Relaxed structures: CsNaHgS2

In CsNaHgS2, every Hg atom was replaced by Zn or Cd. Each began in the structure of CsNaHgS2, and the atoms and the lattice relaxed within its symmetry.

CsNaHgS2 (I-4m2), relaxed in r2SCAN (our DFT code):
{"group": "I-4m2", "cell": {"a": 4.43, "c": 14.311}, "sites": [["Cs", "2a", 0, 0, 0], ["Hg", "2d", 0, 0.5, 0.75], ["Na", "2c", 0, 0.5, 0.25], ["S", "4e", 0, 0, 0.3542]]}

CsNaHgS2 (I-4m2), relaxed in LDA+U (our DFT code):
{"group": "I-4m2", "cell": {"a": 4.314, "c": 13.684}, "sites": [["Cs", "2a", 0, 0, 0], ["Hg", "2d", 0, 0.5, 0.75], ["Na", "2c", 0, 0.5, 0.25], ["S", "4e", 0, 0, 0.3587]]}

CsNaHgS2 (I-4m2), relaxed in mBEEF (VASP):
{"group": "I-4m2", "cell": {"a": 4.449, "c": 14.645}, "sites": [["Cs", "2a", 0, 0, 0], ["Hg", "2d", 0, 0.5, 0.75], ["Na", "2c", 0, 0.5, 0.25], ["S", "4e", 0, 0, 0.3508]]}

CsNaHgS2 (I-4m2), relaxed in TPSS (VASP):
{"group": "I-4m2", "cell": {"a": 4.484, "c": 14.452}, "sites": [["Cs", "2a", 0, 0, 0], ["Hg", "2d", 0, 0.5, 0.75], ["Na", "2c", 0, 0.5, 0.25], ["S", "4e", 0, 0, 0.3541]]}

CsNaHgS2 (I-4m2), relaxed in PBEsol0 (VASP):
{"group": "I-4m2", "cell": {"a": 4.373, "c": 14.062}, "sites": [["Cs", "2a", 0, 0, 0], ["Hg", "2d", 0, 0.5, 0.75], ["Na", "2c", 0, 0.5, 0.25], ["S", "4e", 0, 0, 0.3547]]}

CsNaZnS2 (I-4m2), relaxed in PBEsol (VASP):
{"group": "I-4m2", "cell": {"a": 4.224, "c": 13.908}, "sites": [["Cs", "2a", 0, 0, 0], ["Na", "2c", 0, 0.5, 0.25], ["S", "4e", 0, 0, 0.3491], ["Zn", "2d", 0, 0.5, 0.75]]}

CsNaZnS2 (I-4m2), relaxed in LDA+U (our DFT code):
{"group": "I-4m2", "cell": {"a": 4.155, "c": 13.657}, "sites": [["Cs", "2a", 0, 0, 0], ["Na", "2c", 0, 0.5, 0.25], ["S", "4e", 0, 0, 0.3506], ["Zn", "2d", 0, 0.5, 0.75]]}

CsNaZnS2 (I-4m2), relaxed in TPSS (VASP):
{"group": "I-4m2", "cell": {"a": 4.285, "c": 14.133}, "sites": [["Cs", "2a", 0, 0, 0], ["Na", "2c", 0, 0.5, 0.25], ["S", "4e", 0, 0, 0.3476], ["Zn", "2d", 0, 0.5, 0.75]]}

CsNaZnS2 (I-4m2), relaxed in PBEsol0 (VASP):
{"group": "I-4m2", "cell": {"a": 4.216, "c": 13.942}, "sites": [["Cs", "2a", 0, 0, 0], ["Na", "2c", 0, 0.5, 0.25], ["S", "4e", 0, 0, 0.3478], ["Zn", "2d", 0, 0.5, 0.75]]}

CsNaZnS2 (I-4m2), relaxed in HSE06 (our DFT code):
{"group": "I-4m2", "cell": {"a": 4.28, "c": 14.276}, "sites": [["Cs", "2a", 0, 0, 0], ["Na", "2c", 0, 0.5, 0.25], ["S", "4e", 0, 0, 0.3454], ["Zn", "2d", 0, 0.5, 0.75]]}

CsNaCdS2 (I-4m2), relaxed in LDA+U (our DFT code):
{"group": "I-4m2", "cell": {"a": 4.305, "c": 13.748}, "sites": [["Cd", "2d", 0, 0.5, 0.75], ["Cs", "2a", 0, 0, 0], ["Na", "2c", 0, 0.5, 0.25], ["S", "4e", 0, 0, 0.3555]]}

CsNaCdS2 (I-4m2), relaxed in mBEEF (VASP):
{"group": "I-4m2", "cell": {"a": 4.448, "c": 14.669}, "sites": [["Cd", "2d", 0, 0.5, 0.75], ["Cs", "2a", 0, 0, 0], ["Na", "2c", 0, 0.5, 0.25], ["S", "4e", 0, 0, 0.3482]]}

CsNaCdS2 (I-4m2), relaxed in TPSS (VASP):
{"group": "I-4m2", "cell": {"a": 4.474, "c": 14.469}, "sites": [["Cd", "2d", 0, 0.5, 0.75], ["Cs", "2a", 0, 0, 0], ["Na", "2c", 0, 0.5, 0.25], ["S", "4e", 0, 0, 0.3507]]}

CsNaCdS2 (I-4m2), relaxed in PBEsol0 (VASP):
{"group": "I-4m2", "cell": {"a": 4.374, "c": 14.09}, "sites": [["Cd", "2d", 0, 0.5, 0.75], ["Cs", "2a", 0, 0, 0], ["Na", "2c", 0, 0.5, 0.25], ["S", "4e", 0, 0, 0.3522]]}

CsNaCdS2 (I-4m2), relaxed in HSE06 (our DFT code):
{"group": "I-4m2", "cell": {"a": 4.443, "c": 14.453}, "sites": [["Cd", "2d", 0, 0.5, 0.75], ["Cs", "2a", 0, 0, 0], ["Na", "2c", 0, 0.5, 0.25], ["S", "4e", 0, 0, 0.3493]]}
